Relaxed structures from a DFT study of Mn(EtCp)2 adsorbed on bare Cu(111)

They can include metastable forms and reference structures, such as a clean host or a free molecule. Learned potentials proposed many of the starting structures, and made any amorphous part.

A slab (C14Cu108H18Mn, net moment 1.5 μB), relaxed in r2SCAN+rVV10 with the first 54 atoms held:
141
Lattice="13.0813 0 0 -6.5407 11.3288 0 0 0 30" pbc="T T F"
Cu 2.907 0 5
Cu 7.267 0 5
Cu 11.628 0 5
Cu 0.727 1.259 5
Cu 5.087 1.259 5
Cu 9.448 1.259 5
Cu -1.454 2.518 5
Cu 2.907 2.518 5
Cu 7.267 2.518 5
Cu 0.727 3.776 5
Cu 5.087 3.776 5
Cu 9.448 3.776 5
Cu -1.454 5.035 5
Cu 2.907 5.035 5
Cu 7.267 5.035 5
Cu -3.634 6.294 5
Cu 0.727 6.294 5
Cu 5.087 6.294 5
Cu -1.454 7.553 5
Cu 2.907 7.553 5
Cu 7.267 7.553 5
Cu -3.634 8.811 5
Cu 0.727 8.811 5
Cu 5.087 8.811 5
Cu -5.814 10.07 5
Cu -1.454 10.07 5
Cu 2.907 10.07 5
Cu 1.454 0 7.056
Cu 5.814 0 7.056
Cu 10.174 0 7.056
Cu -0.727 1.259 7.056
Cu 3.634 1.259 7.056
Cu 7.994 1.259 7.056
Cu 1.454 2.518 7.056
Cu 5.814 2.518 7.056
Cu 10.174 2.518 7.056
Cu -0.727 3.776 7.056
Cu 3.634 3.776 7.056
Cu 7.994 3.776 7.056
Cu -2.907 5.035 7.056
Cu 1.454 5.035 7.056
Cu 5.814 5.035 7.056
Cu -0.727 6.294 7.056
Cu 3.634 6.294 7.056
Cu 7.994 6.294 7.056
Cu -2.907 7.553 7.056
Cu 1.454 7.553 7.056
Cu 5.814 7.553 7.056
Cu -5.087 8.811 7.056
Cu -0.727 8.811 7.056
Cu 3.634 8.811 7.056
Cu -2.907 10.07 7.056
Cu 1.454 10.07 7.056
Cu 5.814 10.07 7.056
Cu 2.172 1.248 9.101
Cu 6.534 1.245 9.102
Cu 10.892 1.244 9.102
Cu -0.008 2.505 9.101
Cu 4.354 2.504 9.103
Cu 8.711 2.502 9.102
Cu 2.174 3.764 9.101
Cu 6.533 3.762 9.103
Cu 10.891 3.76 9.096
Cu -0.005 5.022 9.096
Cu 4.354 5.021 9.103
Cu 8.711 5.02 9.098
Cu -2.189 6.283 9.094
Cu 2.176 6.281 9.1
Cu 6.532 6.278 9.101
Cu -0.005 7.54 9.098
Cu 4.354 7.539 9.103
Cu 8.71 7.538 9.094
Cu -2.186 8.8 9.094
Cu 2.173 8.798 9.103
Cu 6.532 8.799 9.101
Cu -4.371 10.061 9.096
Cu -0.005 10.057 9.101
Cu 4.352 10.056 9.102
Cu -2.187 11.316 9.102
Cu 2.172 11.314 9.102
Cu 6.531 11.317 9.101
Cu 0.715 1.239 11.143
Cu 5.078 1.239 11.142
Cu 9.434 1.238 11.142
Cu 2.896 2.499 11.142
Cu 7.256 2.498 11.147
Cu 11.616 2.497 11.139
Cu 0.716 3.757 11.14
Cu 5.077 3.756 11.145
Cu 9.434 3.757 11.14
Cu -1.466 5.013 11.115
Cu 2.896 5.016 11.143
Cu 7.256 5.016 11.146
Cu 0.717 6.275 11.135
Cu 5.077 6.274 11.144
Cu 9.435 6.272 11.133
Cu -1.464 7.535 11.132
Cu 2.896 7.533 11.144
Cu 7.255 7.532 11.137
Cu -3.644 8.794 11.114
Cu 0.715 8.791 11.146
Cu 5.076 8.791 11.144
Cu -1.462 10.049 11.139
Cu 2.895 10.05 11.145
Cu 7.256 10.051 11.141
Cu -3.645 11.31 11.139
Cu 0.715 11.308 11.146
Cu 5.075 11.308 11.142
H -1.208 5.681 13.462
H -3.814 8.187 13.463
H 9.683 4.112 13.919
H -1.613 9.743 13.913
H -1.417 2.576 13.987
H -3.575 11.302 13.998
H 4.479 0.819 14.327
H 10.164 1.711 14.32
C -1.21 5.686 14.547
C -3.81 8.185 14.548
C 3.791 0.062 14.711
C 10.845 2.474 14.704
C 10.116 3.808 14.881
C -2.036 10.048 14.878
H 7.821 6.565 15.007
H 0.228 7.319 15.002
C -2.041 4.878 15.364
C -0.459 6.566 15.361
C 8.514 7.314 15.364
C -2.969 8.986 15.363
H 11.266 2.123 15.649
H 9.284 3.691 15.581
H -1.198 10.152 15.573
H 3.38 0.414 15.66
Mn -2.511 6.934 15.739
C -1.794 5.263 16.721
C -0.811 6.31 16.72
C -4.21 7.567 16.722
C -3.218 8.604 16.721
H -2.263 4.828 17.591
H -0.403 6.804 17.589
H 8.461 7.075 17.591
H -2.746 9.037 17.591

A slab (C14Cu108H18Mn, net moment 1.5 μB), relaxed in r2SCAN+rVV10 with the first 54 atoms held:
141
Lattice="13.0813 0 0 -6.5407 11.3288 0 0 0 30" pbc="T T F"
Cu 2.907 0 5
Cu 7.267 0 5
Cu 11.628 0 5
Cu 0.727 1.259 5
Cu 5.087 1.259 5
Cu 9.448 1.259 5
Cu -1.454 2.518 5
Cu 2.907 2.518 5
Cu 7.267 2.518 5
Cu 0.727 3.776 5
Cu 5.087 3.776 5
Cu 9.448 3.776 5
Cu -1.454 5.035 5
Cu 2.907 5.035 5
Cu 7.267 5.035 5
Cu -3.634 6.294 5
Cu 0.727 6.294 5
Cu 5.087 6.294 5
Cu -1.454 7.553 5
Cu 2.907 7.553 5
Cu 7.267 7.553 5
Cu -3.634 8.811 5
Cu 0.727 8.811 5
Cu 5.087 8.811 5
Cu -5.814 10.07 5
Cu -1.454 10.07 5
Cu 2.907 10.07 5
Cu 1.454 0 7.056
Cu 5.814 0 7.056
Cu 10.174 0 7.056
Cu -0.727 1.259 7.056
Cu 3.634 1.259 7.056
Cu 7.994 1.259 7.056
Cu 1.454 2.518 7.056
Cu 5.814 2.518 7.056
Cu 10.174 2.518 7.056
Cu -0.727 3.776 7.056
Cu 3.634 3.776 7.056
Cu 7.994 3.776 7.056
Cu -2.907 5.035 7.056
Cu 1.454 5.035 7.056
Cu 5.814 5.035 7.056
Cu -0.727 6.294 7.056
Cu 3.634 6.294 7.056
Cu 7.994 6.294 7.056
Cu -2.907 7.553 7.056
Cu 1.454 7.553 7.056
Cu 5.814 7.553 7.056
Cu -5.087 8.811 7.056
Cu -0.727 8.811 7.056
Cu 3.634 8.811 7.056
Cu -2.907 10.07 7.056
Cu 1.454 10.07 7.056
Cu 5.814 10.07 7.056
Cu 2.176 1.246 9.101
Cu 6.533 1.245 9.102
Cu 10.89 1.246 9.092
Cu -0.004 2.505 9.096
Cu 4.353 2.504 9.103
Cu 8.711 2.505 9.099
Cu 2.175 3.762 9.102
Cu 6.533 3.763 9.103
Cu 10.892 3.765 9.095
Cu -0.006 5.022 9.101
Cu 4.353 5.021 9.102
Cu 8.711 5.025 9.099
Cu -2.188 6.283 9.1
Cu 2.173 6.279 9.101
Cu 6.533 6.281 9.102
Cu -0.007 7.539 9.102
Cu 4.351 7.537 9.1
Cu 8.713 7.541 9.102
Cu -2.187 8.799 9.102
Cu 2.172 8.796 9.102
Cu 6.534 8.798 9.098
Cu -4.365 10.057 9.1
Cu -0.007 10.056 9.103
Cu 4.351 10.055 9.096
Cu -2.186 11.316 9.103
Cu 2.17 11.314 9.099
Cu 6.535 11.316 9.096
Cu 0.717 1.241 11.138
Cu 5.076 1.239 11.144
Cu 9.434 1.238 11.136
Cu 2.895 2.498 11.146
Cu 7.257 2.497 11.145
Cu 11.62 2.496 11.12
Cu 0.716 3.755 11.142
Cu 5.075 3.756 11.144
Cu 9.434 3.758 11.131
Cu -1.465 5.016 11.133
Cu 2.895 5.015 11.145
Cu 7.256 5.016 11.144
Cu 0.717 6.274 11.143
Cu 5.075 6.273 11.141
Cu 9.437 6.274 11.142
Cu -1.464 7.534 11.141
Cu 2.894 7.532 11.142
Cu 7.255 7.534 11.142
Cu -3.644 8.792 11.144
Cu 0.716 8.792 11.146
Cu 5.076 8.791 11.132
Cu 7.258 10.05 11.132
Cu -1.464 10.051 11.144
Cu 2.894 10.052 11.14
Cu -3.645 11.31 11.144
Cu 0.716 11.309 11.146
Cu 5.072 11.311 11.12
H 10.729 2.862 13.453
H 5.82 10.908 13.46
H 3.233 10.159 13.899
H 0.227 3.603 13.95
H -1.142 5.706 14.026
H 4.598 8.052 14.018
H 2.887 7.744 14.311
H 0.558 6.021 14.365
C 10.717 2.838 14.538
C 5.808 10.93 14.545
C -0.338 5.525 14.744
C 3.774 8.238 14.714
C -0.092 4.024 14.912
C 3.529 9.74 14.87
H 1.161 0.67 15.007
H 8.815 1.766 14.956
C 9.708 2.246 15.332
C 0.261 0.189 15.362
C -1.323 3.315 15.374
C 4.75 10.449 15.358
H 0.724 3.854 15.62
H 2.696 9.915 15.557
Mn 11.521 1.216 15.724
H -0.621 5.99 15.692
H 4.029 7.775 15.669
C 12.916 0.073 16.719
C 10.108 2.355 16.698
C -1.7 3.018 16.723
C 5.101 10.739 16.716
H 0.377 0.41 17.589
H 9.549 2.012 17.556
H -1.125 3.263 17.603
H 4.51 10.488 17.584

A slab (C14Cu108H18Mn, net moment 1.3 μB), relaxed in r2SCAN+rVV10 with the first 54 atoms held:
141
Lattice="13.0813 0 0 -6.5407 11.3288 0 0 0 30" pbc="T T F"
Cu 2.907 0 5
Cu 7.267 0 5
Cu 11.628 0 5
Cu 0.727 1.259 5
Cu 5.087 1.259 5
Cu 9.448 1.259 5
Cu -1.454 2.518 5
Cu 2.907 2.518 5
Cu 7.267 2.518 5
Cu 0.727 3.776 5
Cu 5.087 3.776 5
Cu 9.448 3.776 5
Cu -1.454 5.035 5
Cu 2.907 5.035 5
Cu 7.267 5.035 5
Cu -3.634 6.294 5
Cu 0.727 6.294 5
Cu 5.087 6.294 5
Cu -1.454 7.553 5
Cu 2.907 7.553 5
Cu 7.267 7.553 5
Cu -3.634 8.811 5
Cu 0.727 8.811 5
Cu 5.087 8.811 5
Cu -5.814 10.07 5
Cu -1.454 10.07 5
Cu 2.907 10.07 5
Cu 1.454 0 7.056
Cu 5.814 0 7.056
Cu 10.174 0 7.056
Cu -0.727 1.259 7.056
Cu 3.634 1.259 7.056
Cu 7.994 1.259 7.056
Cu 1.454 2.518 7.056
Cu 5.814 2.518 7.056
Cu 10.174 2.518 7.056
Cu -0.727 3.776 7.056
Cu 3.634 3.776 7.056
Cu 7.994 3.776 7.056
Cu -2.907 5.035 7.056
Cu 1.454 5.035 7.056
Cu 5.814 5.035 7.056
Cu -0.727 6.294 7.056
Cu 3.634 6.294 7.056
Cu 7.994 6.294 7.056
Cu -2.907 7.553 7.056
Cu 1.454 7.553 7.056
Cu 5.814 7.553 7.056
Cu -5.087 8.811 7.056
Cu -0.727 8.811 7.056
Cu 3.634 8.811 7.056
Cu -2.907 10.07 7.056
Cu 1.454 10.07 7.056
Cu 5.814 10.07 7.056
Cu 2.178 1.246 9.097
Cu 6.531 1.242 9.096
Cu 10.893 1.249 9.115
Cu -0.007 2.505 9.103
Cu 4.356 2.504 9.101
Cu 8.712 2.501 9.1
Cu 2.179 3.763 9.096
Cu 6.532 3.766 9.098
Cu 10.896 3.762 9.102
Cu -0.003 5.025 9.093
Cu 4.354 5.022 9.102
Cu 8.711 5.027 9.096
Cu -2.191 6.286 9.095
Cu 2.173 6.28 9.101
Cu 6.531 6.284 9.101
Cu -0.009 7.538 9.102
Cu 4.351 7.539 9.101
Cu 8.711 7.543 9.101
Cu -2.189 8.799 9.102
Cu 2.17 8.795 9.1
Cu 6.531 8.798 9.101
Cu -4.368 10.058 9.101
Cu -0.009 10.053 9.099
Cu 4.35 10.054 9.098
Cu -2.186 11.315 9.101
Cu 2.171 11.312 9.101
Cu 6.534 11.313 9.096
Cu 0.726 1.232 11.124
Cu 5.073 1.237 11.144
Cu 9.425 1.228 11.14
Cu 2.898 2.498 11.14
Cu 7.239 2.498 11.126
Cu 0.728 3.765 11.126
Cu 5.073 3.758 11.144
Cu 9.425 3.767 11.11
Cu -1.457 5.036 11.115
Cu 2.898 5.017 11.143
Cu 7.251 5.018 11.141
Cu 0.718 6.277 11.145
Cu 5.075 6.275 11.143
Cu 9.436 6.278 11.142
Cu -1.464 7.538 11.146
Cu 2.895 7.532 11.144
Cu 7.256 7.533 11.144
Cu -3.645 8.791 11.144
Cu 0.715 8.791 11.144
Cu 5.076 8.788 11.143
Cu -1.465 10.049 11.143
Cu 2.894 10.043 11.139
Cu 7.258 10.045 11.14
Cu -3.642 11.307 11.141
Cu 0.708 11.305 11.137
Cu 5.079 11.295 11.131
Cu 11.629 2.504 11.153
H 9.36 3.525 13.483
H 0.675 0.679 13.604
H -1.019 3.698 13.701
C 10.034 2.723 13.764
C -1.612 2.808 13.861
H 1.243 3.069 13.994
C 9.656 1.39 14.139
H 8.651 0.995 14.163
C 11.965 1.541 14.296
H -2.737 5.514 14.345
C 10.85 0.683 14.465
C 0.314 1.179 14.521
H -3.806 6.868 14.683
C 1.225 2.359 14.826
H 4.36 10.988 14.809
H 2.251 2.021 14.979
C -3.212 6.08 15.149
H 0.374 0.423 15.309
H 8.158 4.796 15.435
Mn 10.561 2.427 15.699
H 0.897 2.893 15.722
H -2.421 6.561 15.729
C 8.993 5.19 16.023
C 9.712 4.044 16.67
H -1.221 4.698 16.748
H 8.538 5.801 16.813
C -1.97 3.959 16.987
H 8.065 2.579 17.064
C 9.108 2.844 17.167
C 11.343 2.727 17.666
C 10.109 2.047 17.777
H -0.78 2.357 18.001
H 9.966 1.061 18.194

A slab (C14Cu108H18Mn, net moment 1.3 μB), relaxed in r2SCAN+rVV10 with the first 54 atoms held:
141
Lattice="13.0813 0 0 -6.5407 11.3288 0 0 0 30" pbc="T T F"
Cu 2.907 0 5
Cu 7.267 0 5
Cu 11.628 0 5
Cu 0.727 1.259 5
Cu 5.087 1.259 5
Cu 9.448 1.259 5
Cu -1.454 2.518 5
Cu 2.907 2.518 5
Cu 7.267 2.518 5
Cu 0.727 3.776 5
Cu 5.087 3.776 5
Cu 9.448 3.776 5
Cu -1.454 5.035 5
Cu 2.907 5.035 5
Cu 7.267 5.035 5
Cu -3.634 6.294 5
Cu 0.727 6.294 5
Cu 5.087 6.294 5
Cu -1.454 7.553 5
Cu 2.907 7.553 5
Cu 7.267 7.553 5
Cu -3.634 8.811 5
Cu 0.727 8.811 5
Cu 5.087 8.811 5
Cu -5.814 10.07 5
Cu -1.454 10.07 5
Cu 2.907 10.07 5
Cu 1.454 0 7.056
Cu 5.814 0 7.056
Cu 10.174 0 7.056
Cu -0.727 1.259 7.056
Cu 3.634 1.259 7.056
Cu 7.994 1.259 7.056
Cu 1.454 2.518 7.056
Cu 5.814 2.518 7.056
Cu 10.174 2.518 7.056
Cu -0.727 3.776 7.056
Cu 3.634 3.776 7.056
Cu 7.994 3.776 7.056
Cu -2.907 5.035 7.056
Cu 1.454 5.035 7.056
Cu 5.814 5.035 7.056
Cu -0.727 6.294 7.056
Cu 3.634 6.294 7.056
Cu 7.994 6.294 7.056
Cu -2.907 7.553 7.056
Cu 1.454 7.553 7.056
Cu 5.814 7.553 7.056
Cu -5.087 8.811 7.056
Cu -0.727 8.811 7.056
Cu 3.634 8.811 7.056
Cu -2.907 10.07 7.056
Cu 1.454 10.07 7.056
Cu 5.814 10.07 7.056
Cu 6.535 1.246 9.101
Cu 2.172 1.25 9.095
Cu 10.892 1.251 9.097
Cu -0.011 2.511 9.096
Cu 4.353 2.504 9.101
Cu 8.713 2.505 9.102
Cu 2.171 3.764 9.102
Cu 6.531 3.761 9.101
Cu 10.892 3.766 9.101
Cu -0.008 5.023 9.102
Cu 4.351 5.018 9.1
Cu 8.711 5.02 9.1
Cu -2.188 6.28 9.1
Cu 2.173 6.279 9.101
Cu 6.53 6.276 9.099
Cu -0.004 7.539 9.1
Cu 4.351 7.534 9.096
Cu 8.712 7.538 9.102
Cu -2.183 8.799 9.097
Cu 2.176 8.797 9.101
Cu 6.535 8.798 9.108
Cu -4.371 10.057 9.104
Cu 0 10.057 9.097
Cu 4.352 10.057 9.096
Cu -2.182 11.317 9.093
Cu 2.175 11.317 9.102
Cu 6.534 11.314 9.105
Cu 5.08 1.243 11.143
Cu 9.435 1.242 11.144
Cu 0.715 1.255 11.125
Cu 2.897 2.502 11.146
Cu 7.256 2.498 11.143
Cu 11.615 2.5 11.143
Cu 0.714 3.76 11.145
Cu 5.075 3.756 11.144
Cu 9.436 3.757 11.144
Cu -1.465 5.015 11.144
Cu 2.895 5.014 11.144
Cu 7.255 5.01 11.143
Cu 0.716 6.274 11.144
Cu 5.072 6.27 11.139
Cu 9.438 6.268 11.138
Cu -1.458 7.529 11.138
Cu 2.894 7.53 11.143
Cu 7.253 7.517 11.136
Cu -3.631 8.786 11.121
Cu 0.719 8.791 11.142
Cu 5.06 8.787 11.124
Cu -1.453 10.055 11.126
Cu 2.894 10.051 11.144
Cu -3.632 11.324 11.113
Cu 0.718 11.311 11.142
Cu 5.064 11.316 11.127
Cu 7.251 10.051 11.153
H 6.75 10.741 13.5
H -2.01 7.75 13.695
H -3.629 10.859 13.722
C -5.675 9.923 13.775
C -4.241 9.985 13.897
H -1.369 10.142 13.916
H 5.989 8.223 14.17
C 7 8.601 14.162
C -3.771 8.71 14.33
H 1.174 1.389 14.386
C 8.177 7.873 14.497
C -2.35 8.321 14.576
H 0.076 2.728 14.694
H 8.209 6.849 14.842
C -1.405 9.493 14.798
H -0.389 9.14 14.975
C 0.67 1.95 15.177
H 12.047 0.65 15.428
H -2.308 7.62 15.415
Mn -5.179 9.622 15.723
H -1.718 10.1 15.651
H 1.439 2.443 15.774
C -0.214 1.05 16.032
C -6.035 11.237 16.687
H 2.648 0.574 16.786
H -0.689 1.653 16.815
C -4.64 11.16 17.02
H 5.402 9.763 17.069
C 6.443 10.031 17.176
C -4.407 9.931 17.7
C 7.445 9.241 17.797
H -3.45 9.566 18.04
H 7.304 8.255 18.215

A slab (C14Cu108H18Mn, net moment 4.9 μB), relaxed in r2SCAN+rVV10 with the first 54 atoms held:
141
Lattice="13.0813 0 0 -6.5407 11.3288 0 0 0 30" pbc="T T F"
Cu 2.907 0 5
Cu 7.267 0 5
Cu 11.628 0 5
Cu 0.727 1.259 5
Cu 5.087 1.259 5
Cu 9.448 1.259 5
Cu -1.454 2.518 5
Cu 2.907 2.518 5
Cu 7.267 2.518 5
Cu 0.727 3.776 5
Cu 5.087 3.776 5
Cu 9.448 3.776 5
Cu -1.454 5.035 5
Cu 2.907 5.035 5
Cu 7.267 5.035 5
Cu -3.634 6.294 5
Cu 0.727 6.294 5
Cu 5.087 6.294 5
Cu -1.454 7.553 5
Cu 2.907 7.553 5
Cu 7.267 7.553 5
Cu -3.634 8.811 5
Cu 0.727 8.811 5
Cu 5.087 8.811 5
Cu -5.814 10.07 5
Cu -1.454 10.07 5
Cu 2.907 10.07 5
Cu 1.454 0 7.056
Cu 5.814 0 7.056
Cu 10.174 0 7.056
Cu -0.727 1.259 7.056
Cu 3.634 1.259 7.056
Cu 7.994 1.259 7.056
Cu 1.454 2.518 7.056
Cu 5.814 2.518 7.056
Cu 10.174 2.518 7.056
Cu -0.727 3.776 7.056
Cu 3.634 3.776 7.056
Cu 7.994 3.776 7.056
Cu -2.907 5.035 7.056
Cu 1.454 5.035 7.056
Cu 5.814 5.035 7.056
Cu -0.727 6.294 7.056
Cu 3.634 6.294 7.056
Cu 7.994 6.294 7.056
Cu -2.907 7.553 7.056
Cu 1.454 7.553 7.056
Cu 5.814 7.553 7.056
Cu -5.087 8.811 7.056
Cu -0.727 8.811 7.056
Cu 3.634 8.811 7.056
Cu -2.907 10.07 7.056
Cu 1.454 10.07 7.056
Cu 5.814 10.07 7.056
Cu 2.173 1.245 9.095
Cu 6.534 1.245 9.1
Cu 10.889 1.239 9.089
Cu -0.005 2.515 9.118
Cu 4.357 2.506 9.096
Cu 8.716 2.5 9.096
Cu 2.164 3.765 9.112
Cu 6.537 3.762 9.1
Cu 10.898 3.773 9.117
Cu -0.013 5.011 9.128
Cu 4.363 5.021 9.09
Cu 8.713 5.022 9.097
Cu -2.181 6.273 9.116
Cu 2.172 6.278 9.097
Cu 6.536 6.281 9.1
Cu -0.01 7.539 9.095
Cu 4.354 7.537 9.099
Cu 8.713 7.544 9.095
Cu -2.194 8.806 9.09
Cu 2.171 8.798 9.1
Cu 6.532 8.798 9.099
Cu -4.372 10.06 9.1
Cu -0.011 10.058 9.098
Cu 4.349 10.051 9.097
Cu -2.188 11.318 9.1
Cu 2.169 11.311 9.098
Cu 6.528 11.314 9.092
Cu 0.719 1.221 11.118
Cu 5.08 1.238 11.142
Cu 9.427 1.23 11.139
Cu 2.914 2.485 11.129
Cu 7.255 2.494 11.141
Cu 11.594 2.468 11.11
Cu 5.082 3.755 11.14
Cu 9.416 3.752 11.131
Cu 2.928 5.024 11.11
Cu 7.253 5.016 11.143
Cu 0.724 6.296 11.109
Cu 5.084 6.276 11.141
Cu 9.417 6.284 11.126
Cu 2.901 7.539 11.142
Cu 7.252 7.537 11.141
Cu -1.477 7.566 11.112
Cu -3.651 8.798 11.141
Cu 0.714 8.803 11.142
Cu 5.074 8.791 11.142
Cu 2.894 10.049 11.144
Cu 7.253 10.047 11.139
Cu -1.468 10.058 11.143
Cu -3.644 11.307 11.142
Cu 0.715 11.307 11.142
Cu 5.069 11.297 11.134
Cu 0.743 3.742 11.206
Cu -1.486 5.021 11.209
H 0.38 6.136 13.285
C -0.052 5.145 13.392
H -0.079 0.931 13.489
C 0.689 3.947 13.648
H 1.768 3.873 13.661
C -1.426 4.88 13.662
H -2.221 5.613 13.678
H 2.25 1.582 14.058
C -0.22 2.946 14.108
C -1.522 3.527 14.111
H 2.915 8.082 14.143
H 10.641 3 14.333
H 2.561 6.364 14.263
C 0.11 1.518 14.406
H 0.521 7.85 14.688
C 1.55 1.288 14.845
C 2.604 7.296 14.834
H 1.723 0.231 15.05
H -0.595 1.127 15.147
C 1.262 7.638 15.468
H 3.386 7.186 15.588
H 1.792 1.858 15.747
Mn -0.331 4.495 15.797
H 1.36 8.579 16.023
C 0.727 6.595 16.405
H -1.39 7.237 16.673
H 2.472 5.259 16.781
C -0.596 6.546 16.921
C 1.439 5.509 16.976
C -0.697 5.45 17.82
C 0.568 4.801 17.852
H -1.569 5.172 18.393
H 0.831 3.947 18.459

The free adsorbate (C14H18Mn, net moment 1 μB), relaxed in r2SCAN+rVV10:
33
C14H18Mn
Mn -0.003 0 0.312
C -0.189 1.796 1.311
C 0.228 2.091 -0.023
C 1.468 2.825 -0.422
C 1.246 4.339 -0.46
C -0.778 1.605 -0.896
C -1.807 1.005 -0.128
C -1.453 1.122 1.249
H 0.352 2.061 2.209
H 1.799 2.474 -1.404
H 2.271 2.59 0.283
H 2.16 4.864 -0.744
H 0.466 4.597 -1.178
H 0.931 4.707 0.517
H -0.727 1.628 -1.976
H -2.693 0.528 -0.52
H -2.043 0.789 2.089
C 0.163 -1.799 1.31
C -0.227 -2.091 -0.033
C -1.46 -2.823 -0.458
C -1.237 -4.337 -0.497
C 0.796 -1.603 -0.884
C 1.81 -1.006 -0.095
C 1.428 -1.126 1.275
H -0.396 -2.066 2.196
H -2.276 -2.59 0.232
H -1.771 -2.469 -1.445
H -0.941 -4.709 0.485
H -0.443 -4.593 -1.201
H -2.145 -4.861 -0.801
H 0.767 -1.624 -1.965
H 2.703 -0.528 -0.467
H 2.001 -0.795 2.128

A slab (C14Cu108H18Mn, net moment 1.4 μB), relaxed in rev-vdW-DF2 with the first 54 atoms held:
141
Lattice="13.2553 0 0 -6.6277 11.4794 0 0 0 30.399" pbc="T T F"
Cu 2.946 0 5.066
Cu 7.364 0 5.066
Cu 11.783 0 5.066
Cu 0.737 1.276 5.066
Cu 5.155 1.276 5.066
Cu 9.574 1.276 5.066
Cu -1.473 2.551 5.066
Cu 2.946 2.551 5.066
Cu 7.364 2.551 5.066
Cu 0.737 3.826 5.066
Cu 5.155 3.826 5.066
Cu 9.574 3.826 5.066
Cu -1.473 5.102 5.066
Cu 2.946 5.102 5.066
Cu 7.364 5.102 5.066
Cu -3.682 6.378 5.066
Cu 0.737 6.378 5.066
Cu 5.155 6.378 5.066
Cu -1.473 7.654 5.066
Cu 2.946 7.654 5.066
Cu 7.364 7.654 5.066
Cu -3.682 8.928 5.066
Cu 0.737 8.928 5.066
Cu 5.155 8.928 5.066
Cu -5.891 10.204 5.066
Cu -1.473 10.204 5.066
Cu 2.946 10.204 5.066
Cu 1.473 0 7.15
Cu 5.891 0 7.15
Cu 10.309 0 7.15
Cu -0.737 1.276 7.15
Cu 3.682 1.276 7.15
Cu 8.1 1.276 7.15
Cu 1.473 2.551 7.15
Cu 5.891 2.551 7.15
Cu 10.309 2.551 7.15
Cu -0.737 3.826 7.15
Cu 3.682 3.826 7.15
Cu 8.1 3.826 7.15
Cu -2.946 5.102 7.15
Cu 1.473 5.102 7.15
Cu 5.891 5.102 7.15
Cu -0.737 6.378 7.15
Cu 3.682 6.378 7.15
Cu 8.1 6.378 7.15
Cu -2.946 7.654 7.15
Cu 1.473 7.654 7.15
Cu 5.891 7.654 7.15
Cu -5.155 8.928 7.15
Cu -0.737 8.928 7.15
Cu 3.682 8.928 7.15
Cu -2.946 10.204 7.15
Cu 1.473 10.204 7.15
Cu 5.891 10.204 7.15
Cu 2.202 1.258 9.219
Cu 6.617 1.257 9.222
Cu 11.032 1.258 9.211
Cu -0.008 2.534 9.214
Cu 4.409 2.533 9.222
Cu 8.824 2.533 9.218
Cu 2.201 3.808 9.22
Cu 6.617 3.809 9.222
Cu 11.034 3.811 9.213
Cu -0.009 5.084 9.219
Cu 4.408 5.083 9.221
Cu 8.825 5.087 9.219
Cu -2.22 6.362 9.219
Cu 2.199 6.358 9.22
Cu 6.617 6.36 9.221
Cu -0.01 7.635 9.221
Cu 4.407 7.633 9.219
Cu 8.826 7.636 9.221
Cu -2.219 8.912 9.221
Cu 2.198 8.909 9.22
Cu 6.618 8.91 9.218
Cu -4.426 10.187 9.219
Cu -0.01 10.186 9.222
Cu 4.406 10.184 9.214
Cu -2.218 11.462 9.222
Cu 2.197 11.461 9.219
Cu 6.619 11.462 9.214
Cu 0.722 1.25 11.286
Cu 5.14 1.249 11.293
Cu 9.557 1.248 11.288
Cu 2.929 2.524 11.295
Cu 7.349 2.523 11.294
Cu 11.769 2.522 11.269
Cu 0.721 3.798 11.289
Cu 5.139 3.799 11.293
Cu 9.556 3.8 11.282
Cu -1.489 5.076 11.281
Cu 2.929 5.075 11.294
Cu 7.348 5.075 11.293
Cu 0.722 6.35 11.29
Cu 5.138 6.351 11.292
Cu 9.558 6.351 11.292
Cu -1.488 7.626 11.291
Cu 2.929 7.626 11.291
Cu 7.348 7.627 11.292
Cu -3.697 8.902 11.293
Cu 0.722 8.902 11.294
Cu 5.139 8.901 11.283
Cu -1.488 10.177 11.293
Cu 2.929 10.178 11.289
Cu 7.35 10.177 11.282
Cu -3.698 11.453 11.293
Cu 0.722 11.452 11.295
Cu 5.136 11.454 11.268
H 11.053 2.992 13.694
H 5.926 11.126 13.691
H 0.411 3.684 14.159
H 3.312 10.454 14.192
H -0.884 5.843 14.301
H 4.598 8.288 14.309
H 0.84 6.093 14.649
H 2.877 8.046 14.68
C 11.055 2.965 14.786
C 5.937 11.155 14.783
C -0.079 5.612 15.017
C 3.804 8.521 15.036
C 0.118 4.095 15.142
H 1.262 0.679 15.202
H 9.111 1.956 15.233
C 3.617 10.039 15.169
C 0.344 0.232 15.58
C 10.033 2.406 15.597
C -1.13 3.412 15.613
C 4.875 10.715 15.624
H 0.947 3.879 15.836
H 2.799 10.256 15.876
Mn 11.819 1.323 15.973
H -0.346 6.061 15.985
H 4.083 8.067 15.999
C -0.059 0.138 16.951
C 10.452 2.507 16.964
C -1.504 3.13 16.972
C 5.267 11 16.978
H 0.52 0.458 17.814
H 9.885 2.19 17.835
H -0.91 3.369 17.852
H 4.683 10.767 17.867
